Relaxed structures from a DFT study of S on As's site at the perfect screw dislocation in GaAs (F-43m)

They can include metastable forms and reference structures, such as a clean host or a free molecule. Learned potentials proposed many of the starting structures, and made any amorphous part.

The defect in the dipole's cell (As287Ga288S, charge -1), relaxed in r2SCAN:
576
Lattice="21.2493 -19.6576 2.0034 20.655 19.6576 -2.0062 0 0 16.0337" pbc="T T T"
Ga 30.108 10.269 -0.953
As 13.83 9.353 -0.782
Ga 13.821 6.886 -0.702
As 27.776 9.486 -0.731
Ga 16.144 10.18 -0.613
Ga 23.12 10.269 -0.556
As 16.146 12.639 -0.587
Ga 25.441 13.576 -0.578
As 18.5 6.115 -0.51
As 25.456 6.195 -0.536
Ga 20.806 6.963 -0.48
As 20.808 9.419 -0.528
As 23.122 12.724 -0.499
Ga 18.458 13.477 -0.484
Ga 18.508 3.657 -0.361
Ga 25.46 3.744 -0.369
As 23.163 2.889 -0.297
As 18.437 15.932 -0.346
Ga 20.743 16.783 -0.301
As 20.657 19.233 -0.055
Ga 23.194 0.44 -0.022
Ga 40.708 0.395 0
Ga 5.861 0.461 0.129
As 25.689 -3.665 0.411
Ga 14.085 -2.93 0.388
As 5.71 2.906 0.386
Ga 35.97 3.601 0.431
Ga 27.991 -2.818 0.515
Ga 30.05 0.531 0.502
As 33.648 2.735 0.615
Ga 8.047 3.634 0.606
As 8.02 6.121 0.735
As 30.409 -6.946 0.841
Ga 11.81 -6.2 0.789
As 11.809 -3.787 0.778
Ga 31.282 6.971 0.912
Ga 10.336 6.914 1.042
As 10.336 9.384 0.97
As 31.291 9.423 0.994
As 9.467 -6.938 1.146
Ga 32.718 -6.143 1.167
As 28.94 6.251 1.234
Ga 12.664 10.162 1.185
As 32.712 -3.657 1.252
As 12.686 2.719 1.301
Ga 28.954 3.828 1.315
As 14.999 6.065 1.348
Ga 26.602 10.295 1.311
As 17.315 9.369 1.409
As 24.286 9.457 1.436
As 26.608 12.743 1.385
Ga 14.984 13.438 1.411
Ga 14.978 3.592 1.495
As 21.976 6.155 1.536
Ga 17.308 6.907 1.465
Ga 24.282 7.006 1.47
Ga 19.626 10.212 1.472
As 19.624 12.668 1.515
Ga 21.935 13.515 1.524
As 4.78 -3.626 1.603
Ga 35.047 -2.933 1.565
Ga 7.101 -2.733 1.566
As 26.664 2.91 1.611
As 19.691 2.844 1.684
Ga 21.987 3.701 1.682
As 21.906 15.967 1.675
As 10.562 -0.687 1.872
As 34.942 -0.489 1.919
Ga 12.78 0.256 1.888
As 17.475 -0.461 2.017
As 24.358 -0.395 2.013
Ga 2.297 0.427 1.989
Ga 19.76 0.396 1.982
Ga 26.627 0.444 1.954
Ga 37.254 0.374 1.992
As 7.027 -0.305 2.138
As 20.008 -16.814 2.285
Ga 22.32 -15.965 2.305
As 22.195 -3.696 2.3
Ga 17.555 -2.908 2.284
Ga 24.489 -2.838 2.346
As 22.288 -13.509 2.444
As 19.923 -6.994 2.447
As 15.26 -3.752 2.405
As 37.18 2.812 2.376
Ga 4.555 3.711 2.406
Ga 17.625 -12.75 2.493
Ga 24.605 -12.677 2.519
As 17.619 -10.292 2.546
Ga 19.934 -9.45 2.496
Ga 15.276 -6.199 2.546
Ga 22.231 -6.15 2.453
As 15.304 -13.592 2.594
As 24.597 -10.214 2.55
As 26.912 -6.913 2.612
As 29.265 -3.629 2.626
Ga 26.911 -9.373 2.682
As 9.18 2.963 2.748
Ga 12.967 -9.459 2.763
As 12.963 -7.015 2.778
Ga 29.24 -6.106 2.787
Ga 32.473 3.668 2.753
As 32.479 6.124 2.844
Ga 10.647 -2.855 2.862
Ga 30.016 0.649 3.02
As 11.521 6.093 3.12
Ga 30.111 10.253 3.056
As 33.922 -7.04 3.164
Ga 8.281 -6.088 3.221
Ga 11.516 3.618 3.198
As 13.835 9.356 3.237
Ga 31.58 -2.929 3.309
Ga 9.178 0.577 3.311
As 30.127 3.053 3.302
Ga 13.836 6.895 3.312
Ga 27.766 7.033 3.28
As 27.777 9.477 3.282
As 8.312 -3.643 3.431
Ga 16.149 10.175 3.398
As 16.151 12.632 3.427
Ga 25.42 13.55 3.427
As 36.234 -3.765 3.546
As 18.487 6.105 3.499
As 25.459 6.195 3.466
Ga 20.795 6.955 3.526
As 20.796 9.411 3.481
Ga 23.109 10.257 3.453
As 23.104 12.709 3.509
Ga 18.461 13.474 3.528
As 16.194 2.792 3.571
Ga 18.497 3.647 3.648
Ga 25.473 3.743 3.585
Ga 38.534 -2.912 3.682
Ga 3.56 -2.837 3.651
As 23.177 2.89 3.703
As 18.44 15.929 3.67
Ga 20.741 16.785 3.713
As 38.475 -0.46 3.932
As 13.931 -0.506 4.029
As 3.389 -0.398 3.987
As 20.962 -0.425 4.007
As 27.916 -0.327 3.962
Ga 16.242 0.348 3.971
Ga 23.237 0.444 3.987
Ga 33.953 0.375 4.04
Ga 40.765 0.398 3.988
As 20.647 19.234 3.978
Ga 5.668 0.423 4.069
As 23.491 -16.78 4.284
Ga 18.838 -16 4.321
As 18.74 -3.73 4.3
Ga 21.033 -2.875 4.274
As 31.726 -0.585 4.259
Ga 18.763 -6.182 4.446
As 25.697 -3.642 4.403
Ga 14.087 -2.934 4.412
As 5.715 2.896 4.404
Ga 36.017 3.641 4.447
As 18.807 -13.546 4.472
As 25.768 -13.487 4.529
Ga 21.121 -12.703 4.456
As 21.109 -10.246 4.499
Ga 23.424 -9.407 4.535
As 16.457 -7.024 4.532
As 23.414 -6.947 4.479
Ga 27.998 -2.775 4.471
Ga 14.153 -12.75 4.644
Ga 16.463 -9.475 4.568
Ga 25.726 -6.104 4.568
As 33.711 2.788 4.619
Ga 28.087 -12.677 4.692
As 14.148 -10.303 4.718
As 28.078 -10.217 4.704
Ga 8.008 3.823 4.68
As 30.413 -6.982 4.844
Ga 11.783 -6.196 4.825
As 11.792 -3.754 4.807
As 7.985 6.249 4.759
Ga 30.405 -9.443 4.925
Ga 31.291 6.962 4.917
As 10.338 9.399 4.983
As 31.295 9.411 5.003
Ga 10.334 6.937 5.055
As 9.454 -6.954 5.159
Ga 32.768 -6.318 5.164
As 32.818 -3.898 5.22
Ga 12.672 10.147 5.221
As 12.702 2.722 5.348
Ga 28.921 3.8 5.33
As 28.952 6.233 5.256
Ga 26.601 10.292 5.319
As 15 6.067 5.37
As 17.315 9.368 5.423
As 24.286 9.454 5.443
As 26.601 12.74 5.393
Ga 14.99 13.427 5.427
Ga 7.053 -2.825 5.526
Ga 15.005 3.594 5.523
As 21.978 6.158 5.541
Ga 17.312 6.907 5.479
Ga 24.284 7.003 5.474
Ga 19.627 10.213 5.485
As 19.624 12.669 5.53
Ga 21.936 13.517 5.537
As 4.733 -3.658 5.608
Ga 35.089 -2.966 5.563
As 26.64 2.943 5.616
As 19.702 2.846 5.685
Ga 21.996 3.705 5.678
As 21.904 15.971 5.691
Ga 8.977 0.593 5.804
As 35.165 -0.513 5.921
Ga 26.718 0.504 5.909
As 17.513 -0.468 5.973
As 24.441 -0.384 6.019
Ga 2.278 0.434 6.036
Ga 19.788 0.397 5.961
Ga 37.408 0.374 6.002
As 6.781 -0.407 6.064
Ga 12.834 0.298 6.081
As 20.015 -16.813 6.289
Ga 22.322 -15.967 6.305
As 22.218 -3.685 6.311
Ga 17.576 -2.914 6.285
As 22.291 -13.51 6.449
As 15.285 -3.771 6.4
Ga 24.518 -2.833 6.354
As 37.209 2.806 6.384
Ga 4.537 3.725 6.39
Ga 17.644 -12.734 6.503
Ga 24.604 -12.672 6.524
Ga 19.946 -9.441 6.506
As 19.936 -6.986 6.459
Ga 15.292 -6.219 6.546
Ga 22.245 -6.142 6.462
As 15.327 -13.564 6.61
As 17.633 -10.281 6.558
As 24.59 -10.215 6.554
As 26.899 -6.935 6.607
As 29.219 -3.672 6.593
Ga 26.907 -9.395 6.675
As 9.147 2.909 6.701
Ga 32.519 3.662 6.744
Ga 12.979 -9.493 6.759
As 12.983 -7.055 6.764
Ga 29.221 -6.138 6.778
As 31.762 -0.653 6.792
Ga 10.622 -3.017 6.879
As 32.473 6.116 6.855
Ga 31.566 -3.088 7.113
As 10.687 -0.584 7.095
As 11.503 6.097 7.129
Ga 30.111 10.248 7.064
As 33.933 -7.068 7.214
Ga 8.275 -6.106 7.231
Ga 11.478 3.627 7.199
As 30.145 3.007 7.306
Ga 13.829 6.89 7.333
Ga 27.765 7.035 7.289
As 13.833 9.35 7.267
As 27.778 9.477 7.29
As 8.273 -3.653 7.429
Ga 16.149 10.174 7.413
As 16.148 12.63 7.447
Ga 25.433 13.563 7.441
As 18.505 6.12 7.51
As 25.458 6.199 7.476
Ga 20.811 6.965 7.536
As 20.807 9.42 7.491
Ga 23.12 10.265 7.463
As 23.115 12.719 7.52
Ga 18.458 13.472 7.543
As 36.238 -3.777 7.568
Ga 29.9 0.64 7.561
As 16.238 2.809 7.587
Ga 25.457 3.752 7.609
Ga 38.535 -2.919 7.7
Ga 3.554 -2.828 7.668
As 23.17 2.89 7.708
Ga 18.531 3.665 7.655
As 18.434 15.925 7.691
Ga 20.735 16.781 7.73
Ga 33.879 0.335 7.882
As 14.18 -0.515 8.014
As 38.499 -0.471 7.984
As 3.432 -0.384 8.013
As 20.969 -0.422 8.003
Ga 16.422 0.369 7.961
Ga 23.253 0.443 7.978
Ga 40.765 0.398 8.026
As 20.639 19.229 8.003
As 27.817 -0.403 8.056
Ga 5.725 0.472 8.124
As 23.477 -16.772 8.298
Ga 18.855 -15.993 8.335
As 18.747 -3.728 8.31
Ga 21.042 -2.872 8.282
As 25.707 -3.654 8.414
Ga 14.131 -2.959 8.406
As 5.683 2.924 8.404
Ga 35.999 3.601 8.449
As 18.816 -13.542 8.483
As 25.762 -13.474 8.539
Ga 21.128 -12.701 8.465
As 21.114 -10.245 8.51
Ga 23.427 -9.407 8.547
As 16.459 -7.026 8.545
As 23.416 -6.949 8.49
Ga 18.767 -6.182 8.456
Ga 28.035 -2.863 8.522
Ga 16.463 -9.477 8.58
Ga 25.729 -6.117 8.575
As 33.677 2.734 8.621
Ga 7.988 3.757 8.649
Ga 14.154 -12.749 8.662
Ga 28.065 -12.622 8.734
As 14.142 -10.297 8.74
As 28.069 -10.176 8.725
As 7.99 6.211 8.749
As 30.404 -6.959 8.848
Ga 11.822 -6.285 8.816
As 11.861 -3.869 8.767
Ga 30.405 -9.422 8.935
Ga 31.29 6.963 8.932
As 10.331 9.413 8.991
As 31.292 9.416 9.016
Ga 10.326 6.948 9.067
As 9.467 -6.96 9.162
Ga 32.74 -6.222 9.154
As 32.745 -3.778 9.193
Ga 12.656 10.196 9.226
As 12.73 2.784 9.327
As 28.95 6.226 9.26
Ga 26.616 10.297 9.333
Ga 28.904 3.794 9.363
As 15.015 6.091 9.381
As 17.322 9.379 9.436
As 26.623 12.754 9.401
Ga 14.974 13.452 9.434
Ga 35.051 -2.941 9.548
Ga 15.031 3.628 9.525
Ga 17.326 6.921 9.489
Ga 24.292 7.011 9.489
As 24.297 9.463 9.454
Ga 19.634 10.218 9.495
As 19.626 12.672 9.542
Ga 21.937 13.516 9.548
As 4.745 -3.638 9.616
Ga 7.054 -2.765 9.557
As 26.625 2.935 9.631
As 21.987 6.161 9.552
As 10.705 -0.562 9.677
As 19.714 2.85 9.698
Ga 22.006 3.707 9.695
As 21.905 15.967 9.702
As 35.016 -0.499 9.891
Ga 12.953 0.359 9.894
As 17.544 -0.46 10.014
As 24.396 -0.396 10.039
Ga 2.261 0.434 10.039
Ga 19.819 0.401 9.984
Ga 37.303 0.355 9.991
Ga 26.65 0.505 9.997
As 6.914 -0.328 10.07
As 20.016 -16.811 10.308
Ga 22.319 -15.958 10.324
As 22.217 -3.69 10.322
Ga 17.583 -2.911 10.296
As 15.289 -3.766 10.421
Ga 24.52 -2.847 10.368
As 37.182 2.794 10.399
Ga 4.537 3.724 10.426
As 22.289 -13.504 10.464
Ga 17.636 -12.748 10.513
Ga 24.601 -12.668 10.538
Ga 19.943 -9.449 10.516
As 19.934 -6.992 10.469
Ga 22.243 -6.148 10.473
As 15.317 -13.594 10.618
As 17.628 -10.292 10.568
As 24.593 -10.208 10.569
As 26.903 -6.911 10.626
Ga 15.292 -6.214 10.558
As 29.24 -3.648 10.632
Ga 26.903 -9.366 10.697
Ga 10.636 -2.887 10.694
As 31.718 -0.464 10.727
As 9.174 3.063 10.703
Ga 12.974 -9.475 10.788
As 12.981 -7.032 10.808
Ga 29.231 -6.117 10.795
Ga 32.477 3.647 10.77
As 32.465 6.107 10.865
Ga 9.018 0.651 10.962
Ga 31.551 -2.86 11.102
As 11.52 6.123 11.132
Ga 30.115 10.274 11.075
As 33.903 -7.001 11.213
Ga 8.299 -6.075 11.232
Ga 11.534 3.654 11.227
As 30.109 3.018 11.341
Ga 13.837 6.924 11.34
Ga 27.78 7.014 11.318
As 13.83 9.39 11.268
As 27.789 9.469 11.304
As 8.321 -3.609 11.408
Ga 16.15 10.195 11.42
Ga 25.433 13.56 11.446
As 18.505 6.116 11.517
As 25.462 6.2 11.491
Ga 20.81 6.963 11.545
As 20.808 9.417 11.499
Ga 23.119 10.262 11.472
As 16.143 12.652 11.451
As 23.118 12.714 11.526
As 36.205 -3.752 11.566
Ga 29.894 0.642 11.64
As 16.23 2.814 11.588
Ga 25.46 3.753 11.641
Ga 18.456 13.483 11.551
Ga 38.51 -2.911 11.709
Ga 3.556 -2.835 11.681
As 23.173 2.888 11.726
Ga 18.528 3.66 11.664
As 18.428 15.938 11.695
Ga 20.735 16.787 11.739
Ga 16.321 0.371 11.947
Ga 33.727 0.36 11.905
As 14.04 -0.493 11.971
As 38.433 -0.463 11.987
As 3.389 -0.396 12.009
As 20.969 -0.425 12.028
Ga 23.245 0.44 12.014
Ga 40.732 0.393 12.044
As 20.65 19.235 12.015
As 27.789 -0.383 12.082
Ga 5.665 0.429 12.095
As 23.477 -16.773 12.31
Ga 18.833 -16.003 12.345
As 18.744 -3.73 12.321
Ga 21.04 -2.876 12.293
As 25.701 -3.652 12.439
Ga 14.089 -2.93 12.398
As 5.72 2.904 12.404
As 18.807 -13.549 12.495
As 25.764 -13.473 12.55
Ga 21.121 -12.705 12.48
As 21.11 -10.248 12.523
As 23.414 -6.95 12.505
Ga 18.764 -6.184 12.465
Ga 28.02 -2.835 12.535
Ga 35.969 3.608 12.461
Ga 16.46 -9.479 12.588
Ga 23.425 -9.409 12.56
As 16.457 -7.027 12.555
Ga 25.727 -6.113 12.596
Ga 14.146 -12.762 12.666
Ga 28.073 -12.634 12.727
As 14.144 -10.311 12.745
As 28.076 -10.18 12.728
As 33.651 2.755 12.655
Ga 8.016 3.827 12.699
Ga 11.778 -6.118 12.806
As 11.764 -3.648 12.751
As 7.99 6.257 12.768
Ga 30.407 -9.41 12.949
As 30.405 -6.943 12.862
Ga 31.279 6.957 12.945
As 10.337 9.418 13
As 31.288 9.415 13.02
Ga 10.338 6.949 13.079
As 9.465 -6.923 13.178
Ga 32.721 -6.149 13.168
As 32.712 -3.681 13.193
Ga 12.651 10.222 13.232
As 12.732 2.745 13.321
As 28.955 6.184 13.296
Ga 26.61 10.31 13.334
Ga 28.925 3.73 13.45
As 15.015 6.083 13.377
As 17.324 9.38 13.437
As 26.62 12.762 13.409
Ga 14.969 13.466 13.442
Ga 9.105 0.47 13.454
Ga 15.016 3.615 13.529
Ga 17.322 6.921 13.494
Ga 24.287 7.008 13.502
As 24.296 9.462 13.462
Ga 19.635 10.221 13.5
As 19.633 12.677 13.543
As 4.758 -3.651 13.619
Ga 35.029 -2.925 13.563
Ga 7.076 -2.796 13.554
As 21.982 6.158 13.56
Ga 21.946 13.524 13.552
As 19.701 2.847 13.708
As 26.62 2.927 13.659
Ga 21.996 3.705 13.708
As 21.926 15.977 13.702
As 34.929 -0.482 13.887
Ga 12.807 0.28 13.912
As 17.489 -0.46 13.996
As 6.88 -0.378 14.019
Ga 19.768 0.396 13.978
Ga 37.237 0.364 14.005
Ga 26.661 0.497 14.042
As 24.393 -0.391 14.067
Ga 2.299 0.429 14.076
As 20.004 -16.815 14.317
Ga 22.313 -15.968 14.334
As 22.206 -3.691 14.336
Ga 17.552 -2.909 14.292
As 15.258 -3.755 14.414
Ga 24.506 -2.838 14.385
As 37.17 2.801 14.402
Ga 4.553 3.711 14.408
As 22.292 -13.51 14.474
Ga 17.626 -12.746 14.522
Ga 19.936 -9.447 14.527
As 19.926 -6.99 14.482
Ga 22.236 -6.148 14.485
As 15.308 -13.588 14.629
Ga 24.608 -12.67 14.552
As 17.622 -10.289 14.579
As 24.598 -10.21 14.579
As 26.915 -6.913 14.64
Ga 15.276 -6.203 14.557
As 9.166 2.8 14.628
Ga 26.917 -9.379 14.711
As 29.247 -3.614 14.659
Ga 12.961 -9.457 14.768
As 12.957 -7.006 14.765
Ga 29.241 -6.095 14.81
Ga 32.413 3.637 14.803
Ga 10.656 -2.816 14.881
As 10.752 -0.403 14.907
As 32.457 6.101 14.879
As 11.505 6.066 15.132
As 33.891 -6.963 15.221
Ga 31.572 -2.876 15.19
Ga 11.466 3.577 15.185
Ga 8.29 -6.046 15.254
S 31.685 -0.525 15.259
Ga 27.76 7.046 15.302
As 30.128 2.819 15.389
As 8.32 -3.591 15.451
As 36.195 -3.736 15.576
As 16.216 2.797 15.599
Ga 38.504 -2.905 15.716
Ga 3.585 -2.825 15.687
As 14.085 -0.5 15.999
As 38.405 -0.457 15.983
As 3.527 -0.381 16.02
As 20.915 -0.425 16.032
Ga 16.339 0.348 15.984
Ga 33.777 0.319 15.965
As 27.838 -0.393 16.058
As 23.486 -16.776 16.317
As 18.717 -3.724 16.325
Ga 21.014 -2.875 16.298
Ga 18.827 -16.004 16.352
As 18.803 -13.551 16.499
Ga 21.118 -12.708 16.483
As 21.108 -10.252 16.528
As 23.411 -6.957 16.51
Ga 18.747 -6.179 16.472
As 25.775 -13.485 16.56
Ga 16.447 -9.471 16.595
Ga 23.422 -9.413 16.567
As 16.438 -7.017 16.561
Ga 25.722 -6.12 16.602
Ga 14.131 -12.75 16.673
As 14.125 -10.288 16.746
Ga 28.088 -12.652 16.768
As 28.081 -10.194 16.754
Ga 30.412 -9.418 16.96
